Relaxed structures from a DFT study of an interstitial N2 molecule in amorphous In2O3

They can include metastable forms and reference structures, such as a clean host or a free molecule. Learned potentials proposed many of the starting structures, and made any amorphous part.

A periodic cell (In72N2O108), relaxed in r2SCAN:
182
Lattice="13.5936 0 0 0 13.5936 0 0 0 13.5936" pbc="T T T"
O 3.615 2.825 0.226
In 10.78 8.921 0.19
O 3.42 11.54 0.176
O 0.076 12.431 0.338
In 11.602 13.001 0.35
O 8.348 11.84 0.415
In 7.296 10.142 0.476
O 4.005 8.616 0.646
O 12.732 4.708 0.668
O 1.148 6.726 0.674
In 5.615 7.239 0.844
In 7.957 4.766 0.947
O 9.605 0.392 0.969
O 12.025 1.494 0.951
O 5.63 0.537 1.075
O 11.84 7.217 1.077
In 4.652 4.363 1.252
O 13.451 9.696 1.436
In 2.312 9.869 1.487
O 2.518 0.173 1.583
In 0.408 0.863 1.591
In 1.087 4.749 1.624
In 10.927 5.384 1.572
O 1.232 2.765 1.807
O 7.022 8.536 1.761
In 4.379 12.48 1.792
In 10.163 2.121 2.002
O 6.251 5.539 2.04
O 8.22 2.933 2.079
O 9.128 6.26 2.127
O 10.212 9.541 2.104
O 6.021 11.045 2.11
O 3.042 5.155 2.302
In 13.549 7.677 2.26
In 9.111 12.285 2.256
In 3.125 2.009 2.373
O 11.235 12.238 2.419
In 6.639 1.671 2.542
O 4.97 2.869 2.89
O 11.036 3.808 2.913
In 8.858 8.14 2.942
In 12.051 10.292 2.889
O 3.22 10.977 2.956
O 1.814 8.462 3.085
O 0.532 5.892 3.335
O 7.881 0.133 3.353
O 4.701 7.403 3.361
In 5.69 9.268 3.351
O 13.473 0.76 3.537
O 8.369 10.994 3.749
O 4.79 13.227 3.747
In 2.785 6.648 3.755
In 6.348 6.062 4.034
O 12.617 8.501 4.016
In 6.563 12.151 4.014
O 10.498 1.33 4.103
In 11.931 13.192 4.216
O 2.532 2.359 4.332
O 7.212 7.995 4.343
O 13.111 11.272 4.439
In 11.324 3.156 4.821
O 9.833 8.563 4.837
In 3.531 11.851 4.844
In 0.893 9.191 4.896
O 5.437 10.568 4.969
O 8.152 5.583 5.112
In 0.864 1.537 5.24
In 8.868 0.49 5.273
O 5.609 4.601 5.319
In 0.571 5.234 5.303
In 4.062 3.237 5.372
O 13.289 3.364 5.381
O 2.714 5.063 5.391
In 9.371 10.56 5.526
O 10.335 12.45 5.512
O 2.005 13.219 5.541
O 7.435 2.031 5.581
O 1.656 7.364 5.733
In 11.537 8.094 5.952
O 2.096 10.547 5.96
O 7.184 12.713 6.031
O 12.82 0.176 6.076
In 8.392 7.413 6.144
N 4.929 7.588 6.06
N 4.246 8.442 6.135
O 4.521 1.394 6.247
In 7.443 4.019 6.197
In 0.462 11.954 6.219
O 12.768 6.286 6.446
O 10.361 3.798 6.51
O 13.157 9.259 6.667
O 7.869 9.546 6.712
O 4.346 12.071 6.93
In 6.305 0.85 6.96
In 6.22 10.958 7.005
O 10.232 6.994 7.217
In 3.049 0.294 7.284
O 9.363 0.68 7.33
O 1.504 1.773 7.284
In 3.204 5.673 7.345
O 10.539 10.025 7.252
In 11.328 13.311 7.477
O 4.08 3.859 7.563
In 0.556 7.645 7.624
In 11.429 5.253 7.73
O 7.351 6.784 7.862
In 3.155 10.499 7.904
O 12.987 11.858 8.021
In 9.739 2.638 8.201
O 7.721 3.609 8.223
O 5.096 9.71 8.325
O 11.662 1.664 8.418
O 1.567 6.1 8.645
In 8.908 9.706 8.574
In 12.195 10.008 8.633
O 2.232 12.3 8.644
In 0.129 2.257 8.702
O 4.131 6.874 8.694
O 1.816 9.102 8.657
O 7.564 11.437 8.676
O 13.061 4.233 8.751
O 6.804 0.788 8.935
In 5.907 7.847 8.986
O 12.576 7.973 9.024
O 3.986 0.896 9.052
O 10.138 4.54 9.24
In 8.56 13.249 9.193
In 3.864 2.91 9.321
In 8.18 5.495 9.314
O 10.609 12.625 9.358
In 2.578 7.641 9.903
In 0.466 12.383 9.868
O 9.256 1.559 10.04
O 7.489 8.99 9.973
O 10.443 9.602 10.027
O 1.955 3.178 10.123
O 13.443 0.739 10.172
In 7.251 2.368 10.295
In 0.575 4.98 10.351
In 3.567 13.024 10.396
In 11.332 1.058 10.506
O 6.538 6.468 10.485
In 11.295 7.636 10.59
In 6.73 10.882 10.641
O 12.801 10.941 10.728
O 9.461 6.661 10.846
O 4.765 11.446 10.845
O 5.268 3.225 10.86
O 8.016 4.183 11.069
O 8.445 12.058 11.134
In 10.629 11.39 11.186
O 12.129 5.734 11.251
O 1.367 6.711 11.406
O 3.831 8.292 11.367
O 1.907 12.102 11.357
In 10.204 4.531 11.47
O 11.481 2.842 11.584
In 7.851 7.755 11.732
In 6.038 4.995 11.909
O 3.53 0.811 12.037
O 7.039 1.075 11.988
O 10.685 13.383 12.079
In 2.235 2.609 12.216
O 12.284 8.416 12.317
O 0.81 4.156 12.352
O 6.196 9.7 12.39
In 4.026 10.097 12.375
In 8.545 13.505 12.746
In 13.458 10.343 12.797
In 13.162 6.471 12.906
O 0.78 1.341 13.017
In 5.303 1.735 12.956
In 2.757 7.31 12.983
O 8.893 9.018 12.994
O 1.761 9.46 13.047
In 12.828 2.906 13.124
O 4.378 5.876 13.224
O 7.151 6.394 13.189
O 11.363 10.926 13.166
In 2.018 13.101 13.155
O 6.276 3.642 13.569
O 9.837 4.456 13.583

A periodic cell (In72N2O108), relaxed in HSE06:
182
Lattice="13.5936 0 0 0 13.5936 0 0 0 13.5936" pbc="T T T"
O 3.619 2.862 0.196
O 3.474 11.537 0.173
In 10.866 8.947 0.25
O 0.08 12.412 0.335
In 11.607 12.989 0.35
O 8.293 11.873 0.436
In 7.394 10.1 0.498
O 4.051 8.617 0.624
O 12.746 4.654 0.674
O 1.121 6.705 0.656
In 5.65 7.244 0.796
In 7.945 4.761 0.943
O 9.618 0.383 0.965
O 12.038 1.472 0.954
O 11.802 7.122 1.048
O 5.632 0.541 1.057
In 4.622 4.402 1.234
O 12.978 9.59 1.328
In 10.912 5.319 1.545
In 2.492 9.865 1.491
O 2.535 0.187 1.573
In 0.424 0.889 1.598
In 1.08 4.756 1.653
O 1.269 2.776 1.836
O 7.021 8.516 1.767
In 4.42 12.492 1.796
In 10.163 2.088 2.013
O 8.23 2.915 2.032
O 6.223 5.572 2.035
O 10.089 9.509 2.119
O 6.038 11.027 2.141
O 9.121 6.176 2.161
In 13.491 7.698 2.206
O 3.03 5.214 2.316
In 9.075 12.317 2.262
In 3.149 2.011 2.38
O 11.19 12.225 2.437
In 6.645 1.681 2.496
O 4.985 2.874 2.798
O 11.028 3.769 2.904
In 8.845 8.047 2.945
O 1.723 8.539 2.995
In 11.897 10.258 2.953
O 3.228 11.031 2.961
O 0.528 5.926 3.329
O 7.858 0.162 3.362
O 4.658 7.447 3.435
In 5.739 9.262 3.381
O 13.492 0.712 3.534
In 2.727 6.721 3.754
O 8.374 11.066 3.792
O 4.792 13.225 3.753
In 6.281 6.055 4.04
O 12.567 8.475 3.995
In 6.555 12.162 4.036
O 10.499 1.313 4.106
In 11.923 13.178 4.207
O 2.56 2.345 4.345
O 7.208 7.965 4.341
O 13.088 11.229 4.429
In 11.346 3.131 4.804
O 9.816 8.555 4.839
In 0.828 9.235 4.844
In 3.533 11.86 4.851
O 5.447 10.569 4.98
O 8.074 5.582 5.133
In 0.878 1.52 5.224
In 8.865 0.475 5.28
O 13.315 3.351 5.309
O 5.565 4.56 5.296
In 0.575 5.228 5.283
In 3.999 3.242 5.469
O 2.679 5.076 5.494
In 9.364 10.551 5.536
O 10.337 12.443 5.523
O 7.453 2.025 5.62
O 1.626 7.421 5.619
O 2.005 13.212 5.561
In 11.533 8.045 5.923
O 2.067 10.552 5.933
O 12.814 0.155 6.059
In 8.392 7.402 6.146
N 4.895 7.567 6.112
O 7.161 12.728 6.051
In 7.385 4.008 6.19
N 4.219 8.419 6.155
In 0.449 11.954 6.2
O 4.509 1.399 6.305
O 10.441 3.771 6.504
O 12.804 6.264 6.453
O 13.124 9.231 6.634
O 7.867 9.553 6.721
O 4.329 12.053 6.921
In 6.306 0.859 6.968
In 6.215 10.955 7.014
O 10.25 6.934 7.151
In 3.039 0.274 7.308
O 9.381 0.682 7.321
O 1.49 1.749 7.277
O 10.516 10.016 7.253
In 3.216 5.642 7.434
In 11.337 13.318 7.473
O 4.11 3.851 7.625
In 0.567 7.658 7.579
In 11.46 5.226 7.721
O 7.38 6.824 7.885
In 3.145 10.496 7.873
O 13 11.842 8.013
In 9.741 2.644 8.176
O 7.753 3.646 8.194
O 5.088 9.705 8.317
O 11.665 1.662 8.413
O 1.56 6.131 8.633
O 1.84 9.076 8.607
In 8.902 9.731 8.579
In 12.181 10.005 8.596
In 0.127 2.241 8.692
O 7.566 11.452 8.684
O 2.247 12.276 8.667
O 13.096 4.215 8.76
O 4.144 6.872 8.754
O 6.829 0.825 8.932
In 5.925 7.859 8.995
O 12.59 7.995 9.006
O 3.976 0.868 9.072
O 10.16 4.537 9.22
In 8.569 13.265 9.176
In 8.208 5.503 9.298
O 10.61 12.638 9.341
In 3.903 2.87 9.363
In 2.566 7.661 9.906
In 0.479 12.373 9.875
O 9.27 1.569 10.011
O 7.501 9.011 9.988
O 10.456 9.626 10.009
O 13.438 0.725 10.146
O 2.01 3.187 10.141
In 7.288 2.371 10.32
In 0.597 4.973 10.352
In 3.584 13.014 10.428
In 11.333 1.071 10.495
O 6.571 6.49 10.491
In 11.331 7.663 10.588
In 6.782 10.901 10.666
O 12.822 10.952 10.744
O 9.499 6.677 10.798
O 5.316 3.228 10.859
O 4.833 11.482 10.879
O 8.04 4.2 11.04
O 8.471 12.085 11.126
O 12.141 5.741 11.236
In 10.661 11.417 11.158
In 10.225 4.541 11.446
O 1.396 6.696 11.395
O 3.736 8.38 11.399
O 1.923 12.133 11.369
O 11.475 2.84 11.586
In 7.924 7.75 11.725
In 6.065 5.011 11.893
O 3.547 0.82 12.047
O 7.074 1.111 12.023
O 10.698 13.411 12.073
In 2.234 2.608 12.222
O 0.784 4.125 12.315
O 12.288 8.402 12.313
O 6.262 9.72 12.415
In 4.143 10.123 12.391
In 8.565 13.504 12.743
In 13.42 10.356 12.84
In 13.137 6.44 12.908
O 0.793 1.341 13.04
In 5.309 1.758 12.956
In 2.729 7.339 12.993
O 8.955 8.973 13.025
In 12.825 2.884 13.11
O 11.314 10.967 13.127
O 4.381 5.919 13.21
O 7.176 6.401 13.171
O 1.675 9.457 13.213
In 2.025 13.092 13.175
O 9.814 4.481 13.541
O 6.265 3.682 13.558
